Relaxed point defects in Li2TaNbO6 (R3)

Each is one defect in a periodic cell, named by the atoms that it adds and removes. Nearby atoms may have rearranged, and its site needn't be the most stable one. Unless it was free, the lattice is the bulk crystal's, which may come from another functional.

In in place of one Nb atom (InLi16Nb7O48Ta8, charge +1, atomic moments summing to 0.9 μB), loosely relaxed in r2SCAN:
80
Lattice="-5.1363 -8.8963 0 -10.2726 0 0 -5.1363 -2.9654 -9.2268" pbc="T T T"
Li -12.805 -7.412 -9.175
Li -10.257 -2.97 -9.189
Ta -17.792 -10.178 -8.699
Ta -12.862 -10.387 -8.543
Ta -15.418 -5.944 -8.523
Ta -10.299 -5.9 -8.542
O -11.19 -10.584 -7.67
O -11.302 -7.263 -7.65
O -5.978 -4.485 -7.705
O -16.288 -10.518 -7.616
O -13.509 -8.86 -7.609
O -8.406 -8.825 -7.646
O -16.419 -7.299 -7.625
O -13.785 -6.119 -7.558
O -8.655 -6.145 -7.603
O -10.956 -4.386 -7.617
O -8.702 -2.85 -7.637
O -13.666 -2.725 -7.424
Li -10.31 -8.885 -7.136
Li -7.823 -4.5 -6.977
Li -15.384 -8.879 -6.899
Li -12.803 -4.533 -6.788
O -8.683 -10.774 -6.292
In -5.371 -3.153 -6.269
Nb -12.819 -7.438 -6.227
Nb -7.7 -7.403 -6.213
Nb -10.253 -2.961 -6.209
O -14.746 -10.316 -5.283
O -11.745 -8.838 -5.338
O -16.949 -8.737 -5.295
O -9.374 -7.753 -5.298
O -14.473 -7.635 -5.283
O -12.146 -5.931 -5.281
O -7.065 -5.857 -5.297
O -14.351 -4.402 -5.265
O -9.295 -4.339 -5.295
O -11.881 -3.213 -5.259
O -7.017 -3.065 -5.146
Li -12.863 -10.312 -4.57
Li -5.128 -5.936 -4.561
Li -10.286 -5.849 -4.62
Li -12.64 -1.505 -4.564
Ta -15.405 -8.88 -3.92
Ta -12.926 -4.468 -3.937
Ta -7.696 -4.365 -3.928
Ta -10.384 -8.755 -3.831
O -8.669 -9.152 -3.107
O -13.744 -9.1 -2.998
O -5.79 -7.368 -2.991
O -8.724 -5.845 -3.047
O -11.192 -4.662 -3.011
O -6.07 -4.648 -2.988
O -3.266 -2.916 -3.029
O -11.283 -1.331 -3.03
O -6.132 -1.338 -3.023
O -11.058 -7.349 -2.908
O -13.834 -5.818 -2.949
O -8.443 -2.958 -2.869
Li -10.37 -2.957 -2.37
Li -7.69 -7.455 -2.345
Li -12.939 -7.42 -2.326
Li -5.161 -2.957 -2.322
Nb -10.136 -5.817 -1.684
Nb -5.147 -5.922 -1.58
Nb -7.751 -1.489 -1.587
Nb -2.591 -1.495 -1.635
O -7.104 -8.809 -0.764
O -9.314 -7.249 -0.689
O -6.822 -6.128 -0.686
O -11.914 -6.001 -0.696
O -4.489 -4.373 -0.681
O -9.555 -4.345 -0.673
O -11.82 -2.83 -0.745
O -6.71 -2.809 -0.678
O -4.246 -1.684 -0.686
O -12.213 -8.804 -0.637
O -14.402 -7.267 -0.626
O -9.364 -1.607 -0.588
Li -5.246 -8.84 -0.035
Li -2.6 -4.339 -0.01

In in place of one Nb atom (InLi16Nb7O48Ta8, charge +3, atomic moments summing to 0.8 μB), loosely relaxed in r2SCAN:
80
Lattice="-5.1363 -8.8963 0 -10.2726 0 0 -5.1363 -2.9654 -9.2268" pbc="T T T"
Li -12.813 -7.429 -9.178
Li -10.148 -3.025 -9.191
Ta -17.731 -10.403 -8.864
Ta -12.864 -10.355 -8.53
Ta -15.451 -5.967 -8.508
Ta -10.324 -5.938 -8.545
O -11.349 -7.276 -7.666
O -6.039 -4.513 -7.698
O -16.279 -10.565 -7.642
O -11.206 -10.572 -7.634
O -13.535 -8.844 -7.598
O -16.47 -7.332 -7.62
O -8.668 -6.305 -7.597
O -10.905 -4.428 -7.581
O -8.69 -2.837 -7.642
O -13.822 -6.085 -7.531
O -8.485 -9.188 -7.352
O -13.698 -2.589 -7.377
Li -7.903 -4.538 -7.156
Li -10.46 -8.867 -7.04
Li -15.423 -8.903 -6.935
Li -12.793 -4.483 -6.768
O -8.603 -10.332 -6.447
In -5.328 -3.154 -6.351
Nb -12.859 -7.391 -6.227
Nb -10.257 -2.908 -6.23
Nb -7.658 -7.341 -6.146
O -11.731 -8.781 -5.35
O -14.744 -10.291 -5.292
O -16.943 -8.729 -5.276
O -9.346 -7.705 -5.251
O -12.158 -5.895 -5.283
O -14.358 -4.318 -5.258
O -9.155 -4.274 -5.32
O -11.856 -3.197 -5.262
O -14.471 -7.611 -5.236
O -7.005 -5.827 -5.246
O -6.95 -2.968 -5.047
Li -10.291 -5.789 -4.658
Li -12.886 -10.202 -4.639
Li -15.351 -5.903 -4.529
Li -12.646 -1.498 -4.511
Ta -15.418 -8.875 -3.909
Ta -7.729 -4.465 -3.858
Ta -12.922 -4.443 -3.939
Ta -10.376 -8.742 -3.848
O -8.682 -9.161 -3.085
O -6.126 -1.419 -3.139
O -13.74 -9.131 -2.989
O -5.793 -7.372 -2.964
O -8.738 -5.859 -3.017
O -13.863 -5.793 -2.975
O -11.196 -4.68 -3.004
O -6.084 -4.635 -2.961
O -3.24 -2.907 -3.011
O -11.28 -1.332 -3.023
O -11.066 -7.368 -2.883
O -8.488 -3.006 -2.854
Li -12.973 -7.416 -2.557
Li -10.439 -2.983 -2.389
Li -7.691 -7.464 -2.301
Li -5.131 -2.963 -2.348
Nb -5.132 -5.942 -1.569
Nb -10.191 -5.83 -1.641
Nb -7.804 -1.593 -1.648
Nb -2.585 -1.477 -1.628
O -11.779 -2.818 -0.757
O -12.078 -8.888 -0.701
O -7.11 -8.797 -0.748
O -9.325 -7.242 -0.682
O -6.817 -6.128 -0.681
O -9.57 -4.358 -0.654
O -4.468 -4.419 -0.657
O -6.692 -2.825 -0.701
O -14.361 -7.307 -0.647
O -11.957 -5.98 -0.621
O -4.208 -1.731 -0.646
O -9.323 -1.591 -0.537
Li -5.257 -8.836 -0.096
Li -2.583 -4.29 -0.125
